Relaxed point defects in Re2RhPt8 (C2/m)

Each is one defect in a periodic cell, named by the atoms that it adds and removes. Nearby atoms may have rearranged, and its site needn't be the most stable one. Unless it was free, the lattice is the bulk crystal's, which may come from another functional.

One interstitial S atom (Pt48Re12Rh6S), relaxed in r2SCAN with the lattice free:
67
Lattice="-5.524 -5.834 -6.0913 5.5241 -5.834 6.0913 -14.2223 0 -0.0386" pbc="T T T"
Pt -8.283 -5.839 -5.592
Pt -10.971 -5.819 -4.915
Pt -13.776 -5.83 -4.518
Re -9.389 -7.778 -3.805
Re -16.473 -5.852 -3.806
Re -9.422 -3.891 -3.795
Pt -12.017 -7.732 -3.371
Pt -4.905 -5.84 -3.259
Pt -12.03 -3.891 -3.319
Pt -14.834 -7.776 -2.879
Pt -7.723 -5.884 -2.766
Pt -14.818 -3.891 -2.833
Re -3.266 -7.763 -2.332
Re -10.35 -5.837 -2.332
Re -3.226 -3.891 -2.257
Pt -12.983 -9.725 -1.889
Pt -13.055 -5.805 -1.679
Pt -13.055 -1.977 -1.679
Pt -5.963 -7.785 -1.62
Pt -5.953 -3.891 -1.566
Pt -1.829 -9.725 -1.287
Pt -8.768 -7.797 -1.223
Pt -1.673 -5.834 -1.207
Pt -8.772 -3.891 -1.226
Pt -1.673 -1.948 -1.207
Pt -4.416 -9.725 -0.487
Pt -11.457 -7.777 -0.545
Pt -4.363 -5.843 -0.489
Pt -11.477 -3.891 -0.522
Pt -4.363 -1.939 -0.489
S -14.219 -9.725 -0.042
Rh -7.108 -9.725 -0.023
Rh -14.219 -7.588 -0.042
Rh -7.108 -5.847 -0.023
Rh -14.219 -3.891 -0.042
Rh -7.108 -1.934 -0.023
Rh -14.219 -0.193 -0.042
Pt -9.799 -9.725 0.441
Pt -9.852 -5.843 0.443
Pt -9.852 -1.939 0.443
Pt -2.758 -7.777 0.499
Pt -2.738 -3.891 0.476
Pt -12.386 -9.725 1.24
Pt -5.447 -7.797 1.176
Pt -12.542 -5.834 1.161
Pt -5.443 -3.891 1.179
Pt -12.542 -1.948 1.161
Pt -8.262 -3.891 1.52
Pt -8.252 -7.785 1.573
Pt -1.16 -5.805 1.633
Pt -1.16 -1.977 1.633
Pt -1.232 -9.725 1.843
Re -10.989 -3.891 2.211
Re -10.949 -7.763 2.285
Re -3.865 -5.837 2.286
Pt -6.493 -5.884 2.72
Pt 0.619 -7.776 2.832
Pt 0.603 -3.891 2.787
Pt -9.31 -5.84 3.213
Pt -2.198 -7.732 3.325
Pt -2.185 -3.891 3.272
Re -4.794 -3.891 3.748
Re -4.826 -7.778 3.759
Re 2.258 -5.852 3.76
Pt -0.439 -5.83 4.472
Pt -3.244 -5.819 4.869
Pt -5.933 -5.839 5.546
